Relaxed structures from a DFT study of interstitial C next to interstitial N in Si (Fd-3m)

They can include metastable forms, forms that only their symmetry keeps from distorting, and reference structures, such as a clean host or a free molecule. Many lattices were held, and may come from another functional. Learned potentials proposed many of the starting structures, and made any amorphous part.

A supercell with the defect (1 C, 1 N and 216 Si atoms, net moment 1 μB), relaxed in r2SCAN:
218
Lattice="16.3327 0 0 0 0 16.3327 0 -16.3327 0" pbc="T T T"
Si 0.677 -15.644 0.675
Si 6.139 -15.648 0.685
Si 11.545 -15.642 0.676
Si 3.407 -12.916 0.685
Si 8.849 -12.927 0.692
Si 14.279 -12.913 0.673
Si 0.68 -10.202 0.675
Si 6.128 -10.206 0.691
Si 11.568 -10.207 0.679
Si 3.413 -7.51 0.676
Si 8.848 -7.487 0.679
Si 14.288 -7.496 0.674
Si 0.68 -4.778 0.668
Si 6.142 -4.776 0.673
Si 11.559 -4.767 0.674
Si 3.411 -2.046 0.675
Si 8.853 -2.043 0.675
Si 14.277 -2.043 0.668
Si 4.772 -14.283 2.033
Si 15.642 -14.275 2.02
Si 2.041 -11.552 2.034
Si 12.92 -11.568 2.048
Si 15.644 -8.867 2.028
Si 10.205 -8.85 2.041
Si 2.042 -6.159 2.007
Si 7.487 -6.135 2.048
Si 12.918 -6.137 2.023
Si 4.78 -3.413 2.019
Si 10.188 -3.411 2.029
Si 15.638 -3.416 2.012
Si 2.041 -0.681 2.022
Si 7.503 -0.681 2.034
Si 12.896 -0.681 2.007
Si 10.197 -14.291 2.059
Si 7.483 -11.572 2.051
Si 4.764 -8.858 2.059
Si 14.243 -15.636 3.336
Si 3.419 -4.812 3.336
Si 8.834 -15.653 3.422
Si 3.405 -15.65 3.374
Si 0.672 -12.909 3.375
Si 6.12 -12.934 3.414
Si 11.562 -12.93 3.415
Si 3.402 -10.22 3.422
Si 8.844 -10.211 3.407
Si 14.285 -10.213 3.408
Si 0.684 -7.526 3.366
Si 6.125 -7.493 3.415
Si 11.564 -7.491 3.402
Si 8.841 -4.77 3.408
Si 14.277 -4.778 3.372
Si 0.668 -2.054 3.355
Si 6.145 -2.05 3.375
Si 11.529 -2.038 3.366
Si 2.037 -3.477 4.649
Si 15.578 -0.685 4.649
Si 2.04 -14.271 4.708
Si 15.631 -6.19 4.691
Si 12.865 -3.424 4.691
Si 4.784 -0.682 4.707
Si 7.46 -14.303 4.786
Si 12.931 -14.293 4.764
Si 4.752 -11.595 4.786
Si 10.194 -11.576 4.774
Si 15.652 -11.572 4.767
Si 7.479 -8.861 4.774
Si 12.918 -8.854 4.766
Si 2.041 -8.849 4.77
Si 4.762 -6.124 4.764
Si 10.2 -6.137 4.766
Si 7.483 -3.403 4.767
Si 10.206 -0.681 4.77
Si 0.594 -15.619 5.952
Si 0.678 -4.851 5.999
Si 3.436 -2.128 5.952
Si 14.204 -2.044 5.999
Si 6.088 -15.674 6.143
Si 11.578 -15.657 6.131
Si 3.381 -12.967 6.144
Si 8.832 -12.941 6.135
Si 14.303 -12.945 6.134
Si 0.68 -10.212 6.129
Si 6.114 -10.223 6.136
Si 11.562 -10.217 6.128
Si 3.399 -7.477 6.131
Si 8.838 -7.493 6.128
Si 14.285 -7.494 6.117
Si 6.11 -4.751 6.134
Si 11.561 -4.77 6.117
Si 8.843 -2.042 6.129
Si 1.714 -1.008 7.026
Si 15.622 -3.433 7.227
Si 4.659 -14.396 7.534
Si 10.21 -14.294 7.488
Si 15.682 -14.318 7.481
Si 2.04 -11.575 7.491
Si 7.453 -11.602 7.503
Si 12.935 -11.574 7.484
Si 4.761 -8.845 7.488
Si 10.205 -8.85 7.487
Si 15.652 -8.845 7.483
Si 2.025 -6.105 7.475
Si 7.481 -6.12 7.484
Si 12.957 -6.098 7.479
Si 4.737 -3.373 7.481
Si 10.21 -3.403 7.483
Si 7.48 -0.682 7.491
Si 12.95 -0.698 7.475
C 0.508 -2.214 7.711
N 2.209 -0.513 8.619
Si 8.845 -15.652 8.849
Si 14.326 -15.676 8.848
Si 11.575 -12.934 8.848
Si 3.403 -10.21 8.849
Si 8.835 -10.221 8.846
Si 14.293 -10.208 8.845
Si 0.682 -7.479 8.839
Si 6.121 -7.48 8.848
Si 11.582 -7.473 8.832
Si 8.847 -4.762 8.845
Si 3.379 -4.729 8.848
Si 14.353 -4.702 8.804
Si 11.576 -2.04 8.84
Si 6.069 -12.986 8.854
Si 0.697 -12.944 8.858
Si 6.111 -2.025 8.858
Si 3.373 -15.681 9.118
Si 1.065 -1.658 9.337
Si 7.492 -14.288 10.215
Si 12.948 -14.301 10.196
Si 4.767 -11.563 10.214
Si 10.216 -11.563 10.204
Si 15.655 -11.574 10.202
Si 2.042 -8.841 10.202
Si 7.492 -8.839 10.204
Si 12.939 -8.834 10.198
Si 4.754 -6.107 10.196
Si 10.222 -6.116 10.198
Si 15.672 -6.091 10.189
Si 7.481 -3.399 10.202
Si 12.964 -3.383 10.189
Si 10.214 -0.68 10.202
Si 2.05 -14.2 10.329
Si 4.855 -0.672 10.329
Si 2.148 -3.418 10.382
Si 15.637 -0.574 10.382
Si 14.303 -7.462 11.548
Si 11.594 -4.752 11.548
Si 11.576 -15.651 11.562
Si 6.19 -15.629 11.643
Si 3.426 -12.865 11.643
Si 8.853 -12.919 11.564
Si 14.292 -12.928 11.57
Si 0.682 -10.204 11.562
Si 6.136 -10.201 11.564
Si 11.574 -10.195 11.56
Si 3.404 -7.479 11.562
Si 8.861 -7.481 11.56
Si 0.682 -4.768 11.611
Si 6.127 -4.763 11.57
Si 8.851 -2.041 11.563
Si 14.287 -2.04 11.611
Si 0.688 -15.558 11.696
Si 3.497 -2.035 11.695
Si 10.215 -14.285 12.921
Si 7.491 -11.564 12.929
Si 12.929 -11.56 12.92
Si 4.77 -8.84 12.921
Si 10.211 -8.844 12.926
Si 15.653 -8.835 12.912
Si 2.049 -6.136 12.945
Si 7.495 -6.127 12.919
Si 12.935 -6.12 12.919
Si 10.221 -3.402 12.912
Si 12.92 -0.673 12.945
Si 4.781 -14.275 12.962
Si 15.633 -14.232 13.005
Si 2.038 -11.527 12.965
Si 4.823 -3.422 13.005
Si 15.654 -3.401 12.957
Si 2.058 -0.664 12.978
Si 7.528 -0.684 12.966
Si 3.419 -15.636 14.322
Si 8.871 -15.644 14.302
Si 14.276 -15.642 14.312
Si 0.682 -12.889 14.33
Si 6.139 -12.916 14.31
Si 11.567 -12.92 14.284
Si 3.411 -10.183 14.302
Si 8.85 -10.205 14.291
Si 14.291 -10.196 14.275
Si 0.682 -7.493 14.291
Si 6.135 -7.488 14.284
Si 11.572 -7.483 14.282
Si 3.413 -4.779 14.312
Si 8.859 -4.764 14.275
Si 14.285 -4.769 14.297
Si 0.684 -2.038 14.31
Si 6.165 -2.041 14.33
Si 11.562 -2.04 14.291
Si 12.928 -8.848 15.642
Si 10.207 -6.127 15.642
Si 15.649 -6.135 15.646
Si 12.92 -3.406 15.646
Si 2.044 -14.274 15.664
Si 7.5 -14.287 15.657
Si 12.912 -14.28 15.659
Si 4.768 -11.555 15.657
Si 10.207 -11.568 15.653
Si 15.642 -11.542 15.66
Si 2.042 -8.844 15.653
Si 7.488 -8.848 15.653
Si 4.775 -6.143 15.659
Si 2.047 -3.409 15.656
Si 7.514 -3.413 15.66
Si 4.781 -0.678 15.664
Si 10.211 -0.68 15.653
Si 15.646 -0.675 15.656

A supercell with the defect (1 C, 1 N and 64 Si atoms, net moment 1 μB), relaxed in r2SCAN:
66
Lattice="10.8884 0 0 0 0 10.8885 0 -10.8885 0" pbc="T T T"
Si 6.181 -10.177 0.715
Si 8.856 -7.46 0.654
Si 3.433 -7.43 0.716
Si 0.672 -4.772 0.695
Si 6.151 -4.755 0.653
Si 8.838 -2.05 0.695
Si 0.683 -10.122 0.786
Si 3.488 -2.038 0.786
Si 4.786 -8.825 2.048
Si 2.04 -6.119 2.042
Si 7.481 -6.13 2.024
Si 10.194 -3.417 2.04
Si 7.492 -0.682 2.042
Si 10.181 -8.792 2.074
Si 4.818 -3.43 2.073
Si 2.057 -0.665 2.067
Si 3.422 -10.189 3.402
Si 8.801 -10.185 3.38
Si 0.68 -7.472 3.391
Si 6.131 -7.48 3.424
Si 3.426 -4.809 3.38
Si 8.829 -4.782 3.395
Si 0.67 -2.052 3.373
Si 6.138 -2.042 3.391
Si 2.05 -8.819 4.732
Si 10.182 -6.174 4.73
Si 2.038 -3.468 4.67
Si 7.436 -3.429 4.73
Si 4.793 -0.672 4.732
Si 10.142 -0.685 4.67
Si 7.46 -8.859 4.794
Si 4.752 -6.151 4.794
Si 0.597 -10.175 5.963
Si 0.681 -4.841 6.026
Si 3.437 -2.125 5.963
Si 8.769 -2.042 6.025
Si 8.84 -7.507 6.142
Si 6.103 -4.771 6.142
Si 6.1 -10.224 6.163
Si 3.386 -7.511 6.163
Si 1.708 -1.015 7.026
Si 10.175 -3.435 7.244
Si 4.675 -8.935 7.544
Si 10.234 -8.871 7.481
Si 2.026 -6.11 7.486
Si 7.482 -6.129 7.492
Si 4.741 -3.377 7.48
Si 7.501 -0.696 7.486
C 0.504 -2.219 7.721
N 2.214 -0.507 8.611
Si 8.878 -10.228 8.848
Si 0.695 -7.494 8.847
Si 6.093 -7.518 8.841
Si 3.383 -4.733 8.848
Si 8.886 -4.725 8.797
Si 6.116 -2.027 8.846
Si 3.375 -10.236 9.108
Si 1.07 -1.652 9.338
Si 7.509 -8.841 10.187
Si 4.77 -6.103 10.187
Si 10.22 -6.102 10.172
Si 7.508 -3.39 10.172
Si 2.046 -8.761 10.307
Si 4.85 -0.676 10.306
Si 2.145 -3.416 10.367
Si 10.194 -0.578 10.367

A supercell with the defect (1 C, 1 N and 64 Si atoms, net moment 1 μB), relaxed in HSE06:
66
Lattice="10.8884 0 0 0 0 10.8885 0 -10.8885 0" pbc="T T T"
Si 6.18 -10.177 0.715
Si 8.856 -7.46 0.655
Si 3.433 -7.431 0.715
Si 0.674 -4.771 0.694
Si 6.151 -4.755 0.655
Si 8.839 -2.049 0.694
Si 0.683 -10.121 0.787
Si 3.489 -2.039 0.787
Si 4.785 -8.825 2.048
Si 2.04 -6.119 2.041
Si 7.481 -6.129 2.025
Si 10.195 -3.416 2.039
Si 7.492 -0.682 2.041
Si 10.181 -8.792 2.076
Si 4.819 -3.43 2.075
Si 2.057 -0.665 2.065
Si 3.42 -10.19 3.402
Si 8.8 -10.186 3.38
Si 0.681 -7.471 3.392
Si 6.13 -7.48 3.425
Si 3.425 -4.81 3.38
Si 8.83 -4.78 3.395
Si 0.671 -2.052 3.373
Si 6.139 -2.041 3.391
Si 2.049 -8.819 4.731
Si 10.182 -6.173 4.73
Si 2.038 -3.469 4.669
Si 7.437 -3.429 4.73
Si 4.792 -0.673 4.731
Si 10.141 -0.685 4.669
Si 7.459 -8.859 4.794
Si 4.752 -6.152 4.793
Si 0.594 -10.175 5.963
Si 0.681 -4.841 6.027
Si 3.437 -2.128 5.962
Si 8.769 -2.041 6.027
Si 8.839 -7.507 6.141
Si 6.103 -4.772 6.141
Si 6.098 -10.225 6.163
Si 3.386 -7.512 6.163
Si 1.709 -1.014 7.023
Si 10.174 -3.436 7.243
Si 4.676 -8.935 7.545
Si 10.232 -8.869 7.48
Si 2.027 -6.111 7.486
Si 7.481 -6.129 7.492
Si 4.742 -3.379 7.479
Si 7.5 -0.695 7.486
C 0.505 -2.218 7.721
N 2.214 -0.509 8.606
Si 8.877 -10.227 8.849
Si 0.694 -7.494 8.847
Si 6.093 -7.518 8.842
Si 3.384 -4.734 8.849
Si 8.885 -4.726 8.797
Si 6.117 -2.029 8.847
Si 3.372 -10.238 9.107
Si 1.075 -1.648 9.338
Si 7.509 -8.839 10.188
Si 4.771 -6.102 10.188
Si 10.22 -6.102 10.173
Si 7.509 -3.39 10.173
Si 2.045 -8.762 10.306
Si 4.849 -0.677 10.306
Si 2.147 -3.415 10.366
Si 10.196 -0.576 10.367

A supercell with the defect (1 C, 1 N and 64 Si atoms, net moment 1 μB), relaxed in PBEsol:
66
Lattice="10.8884 0 0 0 0 10.8885 0 -10.8885 0" pbc="T T T"
Si 6.184 -10.175 0.715
Si 8.856 -7.46 0.653
Si 3.436 -7.427 0.716
Si 0.666 -4.774 0.694
Si 6.15 -4.756 0.653
Si 8.835 -2.057 0.695
Si 0.684 -10.122 0.787
Si 3.488 -2.037 0.787
Si 4.789 -8.823 2.047
Si 2.039 -6.117 2.041
Si 7.48 -6.131 2.024
Si 10.192 -3.419 2.043
Si 7.493 -0.683 2.041
Si 10.181 -8.791 2.076
Si 4.819 -3.43 2.075
Si 2.056 -0.666 2.065
Si 3.424 -10.188 3.397
Si 8.801 -10.185 3.38
Si 0.68 -7.47 3.391
Si 6.132 -7.479 3.426
Si 3.426 -4.809 3.38
Si 8.827 -4.784 3.397
Si 0.67 -2.052 3.371
Si 6.141 -2.043 3.39
Si 2.058 -8.813 4.729
Si 10.18 -6.175 4.731
Si 2.035 -3.467 4.671
Si 7.435 -3.431 4.73
Si 4.799 -0.665 4.729
Si 10.143 -0.688 4.671
Si 7.461 -8.858 4.796
Si 4.752 -6.15 4.796
Si 0.595 -10.165 5.955
Si 0.681 -4.841 6.027
Si 3.446 -2.127 5.955
Si 8.769 -2.042 6.027
Si 8.841 -7.508 6.145
Si 6.103 -4.771 6.145
Si 6.102 -10.222 6.166
Si 3.389 -7.509 6.166
Si 1.697 -1.025 7.016
Si 10.17 -3.44 7.248
Si 4.675 -8.935 7.547
Si 10.236 -8.871 7.482
Si 2.026 -6.108 7.486
Si 7.48 -6.131 7.495
Si 4.741 -3.375 7.482
Si 7.503 -0.696 7.486
C 0.499 -2.224 7.723
N 2.216 -0.504 8.604
Si 8.879 -10.23 8.847
Si 0.695 -7.495 8.846
Si 6.091 -7.52 8.841
Si 3.382 -4.732 8.846
Si 8.882 -4.729 8.796
Si 6.116 -2.027 8.845
Si 3.381 -10.23 9.109
Si 1.071 -1.651 9.343
Si 7.511 -8.841 10.184
Si 4.77 -6.101 10.184
Si 10.218 -6.104 10.169
Si 7.506 -3.393 10.169
Si 2.045 -8.759 10.307
Si 4.852 -0.678 10.307
Si 2.148 -3.422 10.371
Si 10.188 -0.575 10.373

A supercell with the defect (1 C, 1 N and 64 Si atoms, net moment 1 μB), relaxed in RPBE:
66
Lattice="10.8884 0 0 0 0 10.8885 0 -10.8885 0" pbc="T T T"
Si 6.185 -10.174 0.716
Si 8.856 -7.46 0.653
Si 3.436 -7.426 0.717
Si 0.668 -4.774 0.694
Si 6.15 -4.755 0.653
Si 8.836 -2.054 0.695
Si 0.684 -10.121 0.786
Si 3.49 -2.037 0.786
Si 4.788 -8.823 2.048
Si 2.04 -6.118 2.042
Si 7.48 -6.131 2.024
Si 10.192 -3.419 2.042
Si 7.493 -0.683 2.042
Si 10.18 -8.791 2.076
Si 4.819 -3.43 2.075
Si 2.056 -0.666 2.064
Si 3.423 -10.189 3.398
Si 8.801 -10.184 3.38
Si 0.681 -7.471 3.392
Si 6.132 -7.479 3.426
Si 3.426 -4.81 3.38
Si 8.827 -4.783 3.396
Si 0.671 -2.051 3.371
Si 6.14 -2.042 3.391
Si 2.056 -8.815 4.73
Si 10.179 -6.176 4.73
Si 2.035 -3.47 4.67
Si 7.433 -3.432 4.73
Si 4.796 -0.667 4.731
Si 10.141 -0.687 4.669
Si 7.461 -8.859 4.796
Si 4.752 -6.151 4.795
Si 0.593 -10.168 5.955
Si 0.68 -4.843 6.026
Si 3.443 -2.128 5.956
Si 8.767 -2.042 6.025
Si 8.84 -7.508 6.145
Si 6.103 -4.772 6.145
Si 6.101 -10.222 6.165
Si 3.389 -7.51 6.165
Si 1.699 -1.023 7.013
Si 10.165 -3.446 7.246
Si 4.679 -8.932 7.546
Si 10.235 -8.87 7.481
Si 2.026 -6.109 7.486
Si 7.48 -6.131 7.495
Si 4.741 -3.376 7.481
Si 7.502 -0.696 7.486
C 0.497 -2.226 7.723
N 2.219 -0.502 8.604
Si 8.878 -10.228 8.847
Si 0.695 -7.494 8.846
Si 6.093 -7.518 8.841
Si 3.383 -4.733 8.846
Si 8.881 -4.73 8.798
Si 6.117 -2.027 8.846
Si 3.386 -10.224 9.11
Si 1.07 -1.652 9.345
Si 7.511 -8.84 10.185
Si 4.771 -6.1 10.185
Si 10.219 -6.104 10.17
Si 7.507 -3.392 10.17
Si 2.046 -8.756 10.308
Si 4.854 -0.677 10.308
Si 2.148 -3.422 10.371
Si 10.188 -0.575 10.372
